Relaxed structures: Fm-3m TiN(100) on Pm-3m LaPd3(110)

8 cells of TiN(100) on 3 of LaPd3(110), with [011] along [1-10]; the film is strained by +4.8% and −1.1% in the plane and −0.6% along its normal. The learned potential PET-MAD placed the film on the substrate, for up to three pairs of terminations. DFT then relaxed up to 6 Å on each side of the interface, with the rest of the substrate held and the rest of the film rigid, and the same atoms of each slab alone.

The interface (12 La, 48 N, 36 Pd and 48 Ti atoms), relaxed in r2SCAN+rVV10:
144
Lattice="0 5.9167 0 -12.5512 0 0 0 0 35.84" pbc="T T F"
La -12.546 0.014 6.525
La -8.363 0.014 6.525
La -4.179 0.014 6.525
Pd -12.55 2.962 6.749
Pd -8.366 2.962 6.749
Pd -4.182 2.962 6.749
Pd -10.457 1.433 7.952
Pd -6.273 1.433 7.952
Pd -2.089 1.433 7.952
Pd -10.455 4.492 7.953
Pd -6.271 4.492 7.953
Pd -2.088 4.492 7.953
Pd -12.547 0.005 9.431
Pd -8.364 0.005 9.431
Pd -4.18 0.005 9.431
La -8.37 2.961 9.547
La -4.186 2.961 9.547
La -0.003 2.961 9.547
Pd -10.459 1.474 10.984
Pd -6.275 1.474 10.984
Pd -2.091 1.474 10.984
Pd -10.461 4.446 10.98
Pd -6.277 4.446 10.98
Pd -2.093 4.446 10.98
Pd -8.335 2.959 12.431
Pd -0.032 2.959 12.431
La -8.334 0 12.451
La -4.184 0 12.525
La -0.034 0 12.451
Pd -4.184 2.959 12.528
Pd -10.459 1.487 13.869
Pd -10.459 4.427 13.868
Pd -6.238 1.492 13.973
Pd -2.129 1.492 13.973
Pd -6.238 4.423 13.973
Pd -2.129 4.423 13.972
La -12.5 2.956 15.303
La -8.418 2.956 15.301
Pd -12.455 5.914 15.324
Pd -8.462 5.914 15.323
Pd -4.183 5.915 15.535
La -4.183 2.957 15.656
Pd -6.49 1.383 16.739
Pd -1.877 1.383 16.738
Pd -6.49 4.526 16.739
Pd -1.876 4.526 16.738
Pd -10.458 1.402 16.753
Pd -10.458 4.508 16.753
N -7.322 1.476 18.81
N -1.037 1.476 18.809
N -7.322 4.429 18.81
N -1.037 4.429 18.809
N -10.455 1.474 18.85
N -4.18 1.474 18.853
Ti -12.038 2.953 18.889
Ti -8.872 2.952 18.889
Ti -5.717 2.953 18.909
Ti -2.642 2.953 18.908
N -10.455 4.431 18.85
N -4.18 4.431 18.852
Ti -12.069 5.911 18.875
Ti -8.842 5.911 18.875
Ti -5.672 5.911 18.903
Ti -2.687 5.911 18.904
Ti -10.455 1.469 20.921
Ti -7.307 1.475 20.934
Ti -1.052 1.475 20.934
N -12.024 2.952 20.882
N -8.886 2.952 20.882
N -5.753 2.952 20.91
N -2.607 2.952 20.91
Ti -10.455 4.435 20.921
Ti -7.307 4.43 20.934
Ti -1.052 4.429 20.934
N -12.032 5.911 20.873
N -8.878 5.911 20.873
N -5.745 5.911 20.906
N -2.614 5.911 20.907
Ti -4.18 1.49 20.964
Ti -4.18 4.415 20.964
N -10.455 1.473 23.016
N -7.319 1.471 23.023
N -4.179 1.469 23.041
N -1.04 1.471 23.023
Ti -12.027 2.952 22.993
Ti -8.883 2.952 22.993
Ti -5.754 2.952 23.004
Ti -2.605 2.952 23.004
N -10.455 4.432 23.016
N -7.319 4.434 23.023
N -4.179 4.436 23.041
N -1.039 4.433 23.023
Ti -12.028 5.911 22.99
Ti -8.882 5.911 22.99
Ti -5.753 5.911 23.003
Ti -2.606 5.911 23.003
Ti -10.456 1.474 25.116
Ti -7.318 1.474 25.116
Ti -4.181 1.474 25.116
Ti -1.043 1.474 25.116
N -12.022 2.952 25.092
N -8.884 2.952 25.092
N -5.746 2.952 25.092
N -2.608 2.952 25.092
Ti -10.456 4.432 25.116
Ti -7.318 4.432 25.116
Ti -4.181 4.432 25.116
Ti -1.043 4.432 25.116
N -12.022 5.91 25.092
N -8.884 5.91 25.092
N -5.746 5.91 25.092
N -2.608 5.91 25.092
N -10.453 1.472 27.206
N -7.315 1.472 27.206
N -4.177 1.472 27.206
N -1.039 1.472 27.206
Ti -12.024 2.951 27.187
Ti -8.886 2.951 27.187
Ti -5.748 2.951 27.187
Ti -2.61 2.951 27.187
N -10.453 4.431 27.206
N -7.315 4.431 27.206
N -4.177 4.431 27.206
N -1.039 4.431 27.206
Ti -12.024 5.91 27.187
Ti -8.886 5.91 27.187
Ti -5.748 5.91 27.187
Ti -2.61 5.91 27.187
Ti -10.453 1.472 29.168
Ti -7.315 1.472 29.168
Ti -4.177 1.472 29.168
Ti -1.039 1.472 29.168
Ti -10.453 4.43 29.168
Ti -7.315 4.43 29.168
Ti -4.177 4.43 29.168
Ti -1.039 4.43 29.168
N -12.019 2.953 29.329
N -8.881 2.953 29.329
N -5.744 2.953 29.329
N -2.606 2.953 29.329
N -12.019 5.911 29.329
N -8.881 5.911 29.329
N -5.744 5.911 29.329
N -2.606 5.911 29.329

The strained slab of Fm-3m TiN(100) alone (48 N and 48 Ti atoms), relaxed in r2SCAN+rVV10:
96
Lattice="0 5.9167 0 -12.5512 0 0 0 0 24" pbc="T T F"
N -10.454 1.472 6.736
N -7.316 1.471 6.736
N -4.178 1.471 6.736
N -1.04 1.471 6.736
N -10.454 4.429 6.736
N -7.316 4.43 6.736
N -4.178 4.43 6.736
N -1.04 4.43 6.736
Ti -12.023 2.95 6.89
Ti -8.885 2.95 6.89
Ti -5.748 2.951 6.89
Ti -2.608 2.95 6.89
Ti -12.023 5.909 6.89
Ti -8.885 5.909 6.89
Ti -5.747 5.909 6.89
Ti -2.611 5.909 6.89
N -12.023 2.951 8.849
N -8.885 2.951 8.849
N -5.747 2.951 8.849
N -2.609 2.951 8.849
N -12.023 5.909 8.849
N -8.885 5.909 8.849
N -5.747 5.909 8.849
N -2.609 5.909 8.849
Ti -10.454 1.472 8.884
Ti -7.316 1.472 8.884
Ti -4.178 1.472 8.884
Ti -1.04 1.472 8.884
Ti -10.454 4.43 8.884
Ti -7.316 4.43 8.884
Ti -4.178 4.43 8.884
Ti -1.04 4.43 8.884
Ti -12.023 2.951 10.934
Ti -8.885 2.951 10.934
Ti -5.747 2.951 10.934
Ti -2.609 2.951 10.934
Ti -12.023 5.909 10.934
Ti -8.885 5.909 10.934
Ti -5.747 5.909 10.934
Ti -2.609 5.909 10.934
N -10.454 1.472 10.977
N -7.316 1.471 10.977
N -4.178 1.472 10.977
N -1.04 1.472 10.977
N -10.454 4.43 10.977
N -7.316 4.43 10.977
N -4.178 4.43 10.977
N -1.04 4.43 10.977
N -12.021 2.951 13.037
N -8.883 2.951 13.037
N -5.745 2.951 13.037
N -2.607 2.951 13.037
N -12.021 5.91 13.037
N -8.883 5.91 13.037
N -5.745 5.91 13.037
N -2.607 5.91 13.037
Ti -10.455 1.473 13.061
Ti -7.317 1.473 13.061
Ti -4.18 1.473 13.061
Ti -1.042 1.473 13.061
Ti -10.455 4.431 13.061
Ti -7.317 4.431 13.061
Ti -4.18 4.431 13.061
Ti -1.042 4.431 13.061
Ti -12.023 2.95 15.132
Ti -8.885 2.95 15.132
Ti -5.747 2.95 15.132
Ti -2.609 2.95 15.132
Ti -12.023 5.909 15.132
Ti -8.885 5.909 15.132
Ti -5.747 5.909 15.132
Ti -2.609 5.909 15.132
N -10.452 1.472 15.151
N -7.314 1.472 15.151
N -4.176 1.472 15.151
N -1.038 1.472 15.151
N -10.452 4.43 15.151
N -7.314 4.43 15.151
N -4.176 4.43 15.151
N -1.038 4.43 15.151
Ti -10.452 1.471 17.113
Ti -7.314 1.471 17.113
Ti -4.176 1.471 17.113
Ti -1.038 1.471 17.113
Ti -10.452 4.429 17.113
Ti -7.314 4.429 17.113
Ti -4.176 4.429 17.113
Ti -1.038 4.429 17.113
N -12.018 2.951 17.274
N -8.88 2.951 17.274
N -5.743 2.951 17.274
N -2.605 2.951 17.274
N -12.018 5.91 17.274
N -8.88 5.91 17.274
N -5.743 5.91 17.274
N -2.605 5.91 17.274

The interface (12 La, 48 N, 36 Pd and 48 Ti atoms), relaxed in r2SCAN+rVV10:
144
Lattice="0 5.9167 0 -12.5512 0 0 0 0 38.4" pbc="T T F"
Pd -10.461 0.977 7.437
Pd -6.277 0.977 7.437
Pd -2.094 0.977 7.437
La -12.546 2.943 8.352
La -8.363 2.943 8.352
La -4.179 2.943 8.352
Pd -8.368 5.822 8.71
Pd -4.184 5.822 8.71
Pd 0 5.822 8.71
Pd -10.458 4.38 9.969
Pd -6.275 4.38 9.969
Pd -2.091 4.38 9.969
Pd -10.457 1.546 10.072
Pd -6.274 1.546 10.072
Pd -2.09 1.546 10.072
Pd -12.549 2.982 11.431
Pd -8.365 2.982 11.431
Pd -4.182 2.982 11.431
La -8.367 5.916 11.516
La -4.183 5.916 11.516
La 0 5.916 11.516
Pd -10.459 1.479 12.961
Pd -6.276 1.479 12.961
Pd -2.092 1.479 12.961
Pd -10.459 4.438 12.961
Pd -6.276 4.438 12.961
Pd -2.092 4.438 12.961
La -12.544 2.956 14.38
La -8.368 2.969 14.423
La -4.191 2.956 14.378
Pd -8.368 0.027 14.515
Pd -12.503 5.916 14.495
Pd -4.232 5.915 14.495
Pd -2.092 1.344 15.833
Pd -10.447 4.505 15.928
Pd -6.289 4.504 15.929
Pd -2.092 4.49 15.883
Pd -10.447 1.479 16.004
Pd -6.291 1.478 16.001
Pd -4.014 2.825 17.152
Pd -0.175 2.826 17.155
Pd -8.367 2.943 17.285
La -12.504 0.06 17.528
La -4.23 0.061 17.523
La -8.369 0.036 17.595
Pd -10.643 3.603 18.474
Pd -6.094 3.61 18.477
Pd -2.097 3.956 18.55
N -8.38 0.547 20.337
N -11.551 0.552 20.4
N -5.21 0.553 20.403
N -2.106 0.59 20.468
Ti -9.93 2.028 20.548
Ti -6.832 2.03 20.548
N -11.532 3.517 20.491
N -8.38 3.511 20.55
N -5.229 3.517 20.494
Ti -3.663 2.038 20.58
Ti -0.548 2.039 20.579
N -2.105 3.513 20.566
Ti -9.945 5.008 20.576
Ti -6.815 5.01 20.577
Ti -3.687 5.007 20.622
Ti -0.524 5.008 20.622
N -9.948 2.037 22.548
N -6.814 2.037 22.549
Ti -11.518 0.564 22.588
Ti -8.381 0.554 22.582
Ti -5.244 0.564 22.588
Ti -2.105 0.566 22.601
N -3.68 2.04 22.562
N -0.53 2.04 22.562
Ti -11.506 3.516 22.602
Ti -8.381 3.52 22.597
Ti -5.256 3.516 22.603
Ti -2.105 3.519 22.625
N -9.951 4.997 22.568
N -6.81 4.997 22.569
N -3.676 5 22.588
N -0.535 5 22.588
N -11.515 0.559 24.689
N -8.38 0.559 24.684
N -5.245 0.559 24.689
N -2.105 0.561 24.697
Ti -9.949 2.032 24.652
Ti -6.813 2.032 24.652
Ti -3.68 2.037 24.663
Ti -0.529 2.037 24.662
N -11.513 3.515 24.686
N -8.38 3.513 24.695
N -5.248 3.515 24.687
N -2.105 3.517 24.694
Ti -9.945 5 24.66
Ti -6.816 5 24.66
Ti -3.683 4.999 24.668
Ti -0.526 4.999 24.668
Ti -11.52 0.559 26.779
Ti -8.382 0.559 26.779
Ti -5.244 0.559 26.779
Ti -2.106 0.559 26.779
N -9.947 2.037 26.755
N -6.809 2.037 26.755
N -3.671 2.037 26.755
N -0.534 2.037 26.755
Ti -11.52 3.517 26.779
Ti -8.382 3.517 26.779
Ti -5.244 3.517 26.779
Ti -2.106 3.517 26.779
N -9.947 4.995 26.755
N -6.809 4.995 26.755
N -3.671 4.995 26.755
N -0.534 4.995 26.755
Ti -9.949 2.036 28.85
Ti -6.811 2.036 28.85
Ti -3.673 2.036 28.85
Ti -0.535 2.036 28.85
Ti -9.949 4.995 28.85
Ti -6.811 4.995 28.85
Ti -3.673 4.995 28.85
Ti -0.535 4.995 28.85
N -11.516 0.557 28.869
N -8.378 0.557 28.869
N -5.24 0.557 28.869
N -2.102 0.557 28.869
N -11.516 3.516 28.869
N -8.378 3.516 28.869
N -5.24 3.516 28.869
N -2.102 3.516 28.869
Ti -11.516 0.557 30.831
Ti -8.378 0.557 30.831
Ti -5.24 0.557 30.831
Ti -2.102 0.557 30.831
Ti -11.516 3.515 30.831
Ti -8.378 3.515 30.831
Ti -5.24 3.515 30.831
Ti -2.102 3.515 30.831
N -9.944 2.038 30.992
N -6.807 2.038 30.992
N -3.669 2.038 30.992
N -0.531 2.038 30.992
N -9.944 4.996 30.992
N -6.807 4.996 30.992
N -3.669 4.996 30.992
N -0.531 4.996 30.992

The interface (12 La, 48 N, 36 Pd and 48 Ti atoms), relaxed in r2SCAN+rVV10:
144
Lattice="0 5.9167 0 -12.5512 0 0 0 0 38.4" pbc="T T F"
Pd -10.456 1.39 7.694
Pd -6.272 1.39 7.694
Pd -2.088 1.39 7.694
Pd -10.457 4.548 7.696
Pd -6.273 4.548 7.696
Pd -2.089 4.548 7.696
La -8.367 2.969 8.748
La -4.183 2.969 8.748
La 0.001 2.969 8.748
Pd -12.548 0.011 8.938
Pd -8.364 0.011 8.938
Pd -4.18 0.011 8.938
Pd -10.458 1.533 10.452
Pd -6.274 1.533 10.452
Pd -2.09 1.533 10.452
Pd -10.458 4.392 10.451
Pd -6.274 4.392 10.451
Pd -2.09 4.392 10.451
La -8.368 0.003 11.811
La -4.184 0.003 11.811
La 0 0.003 11.811
Pd -12.549 2.963 11.863
Pd -8.365 2.963 11.863
Pd -4.181 2.963 11.863
Pd -10.483 1.483 13.331
Pd -6.25 1.483 13.331
Pd -10.483 4.441 13.331
Pd -6.25 4.441 13.332
Pd -2.089 1.478 13.353
Pd -2.089 4.446 13.353
Pd -8.362 0.004 14.731
La -8.365 2.962 14.741
Pd -12.548 0.004 14.814
Pd -4.185 0.004 14.808
La -4.165 2.962 14.845
La -0.013 2.962 14.851
Pd -10.407 1.449 16.212
Pd -6.319 1.455 16.217
Pd -10.407 4.475 16.212
Pd -6.319 4.47 16.217
Pd -2.093 1.433 16.286
Pd -2.093 4.491 16.286
La -12.423 0.004 17.715
La -8.359 0.004 17.652
La -4.309 0.004 17.71
Pd -8.331 2.962 17.998
Pd -11.399 2.963 18.246
Pd -5.255 2.963 18.235
N -11.506 0.005 20.227
N -8.321 0.005 20.19
N -5.131 0.005 20.223
N -2.036 0.005 20.18
N -11.496 2.963 20.332
N -8.321 2.963 20.265
N -5.139 2.963 20.324
N -2.041 2.963 20.346
Ti -9.908 1.505 20.357
Ti -6.736 1.506 20.351
Ti -3.543 1.526 20.431
Ti -0.536 1.526 20.438
Ti -9.908 4.42 20.357
Ti -6.735 4.42 20.351
Ti -3.543 4.4 20.431
Ti -0.536 4.4 20.438
N -6.748 1.482 22.347
N -6.748 4.445 22.347
Ti -11.452 0.005 22.377
Ti -8.319 0.004 22.355
Ti -5.184 0.004 22.371
Ti -2.043 0.005 22.419
N -9.888 1.481 22.351
N -3.61 1.482 22.397
N -0.475 1.482 22.402
Ti -11.448 2.963 22.419
Ti -8.318 2.963 22.388
Ti -5.186 2.963 22.413
N -9.888 4.445 22.351
N -3.61 4.444 22.397
N -0.475 4.444 22.402
Ti -2.044 2.963 22.453
Ti -6.757 1.483 24.45
Ti -6.757 4.443 24.45
N -11.451 0.005 24.493
N -8.317 0.005 24.48
N -5.185 0.005 24.491
N -2.042 0.005 24.505
Ti -9.877 1.483 24.451
Ti -3.612 1.479 24.467
Ti -0.473 1.479 24.469
N -11.45 2.963 24.491
N -8.317 2.963 24.483
N -5.185 2.963 24.488
N -2.042 2.963 24.518
Ti -9.877 4.443 24.451
Ti -3.612 4.447 24.467
Ti -0.473 4.447 24.469
Ti -11.457 0.005 26.582
Ti -8.319 0.005 26.582
Ti -5.181 0.005 26.582
Ti -2.043 0.005 26.582
N -9.885 1.484 26.558
N -6.747 1.484 26.558
N -3.609 1.484 26.558
N -0.471 1.484 26.558
Ti -11.457 2.963 26.582
Ti -8.319 2.963 26.582
Ti -5.181 2.963 26.582
Ti -2.043 2.963 26.582
N -9.885 4.442 26.558
N -6.747 4.442 26.558
N -3.609 4.442 26.558
N -0.471 4.442 26.558
N -11.453 0.004 28.671
N -8.315 0.004 28.671
N -5.178 0.004 28.671
N -2.04 0.004 28.671
Ti -9.886 1.483 28.652
Ti -6.749 1.483 28.652
Ti -3.611 1.483 28.652
Ti -0.473 1.483 28.652
N -11.453 2.962 28.671
N -8.315 2.962 28.671
N -5.178 2.962 28.671
N -2.04 2.962 28.671
Ti -9.886 4.441 28.652
Ti -6.749 4.441 28.652
Ti -3.611 4.441 28.652
Ti -0.473 4.441 28.652
Ti -11.453 0.003 30.634
Ti -8.316 0.003 30.634
Ti -5.178 0.003 30.634
Ti -2.04 0.003 30.634
Ti -11.453 2.962 30.634
Ti -8.316 2.962 30.634
Ti -5.178 2.962 30.634
Ti -2.04 2.962 30.634
N -9.882 1.484 30.795
N -6.744 1.484 30.795
N -3.606 1.484 30.795
N -0.469 1.484 30.795
N -9.882 4.442 30.795
N -6.744 4.442 30.795
N -3.606 4.442 30.795
N -0.469 4.442 30.795
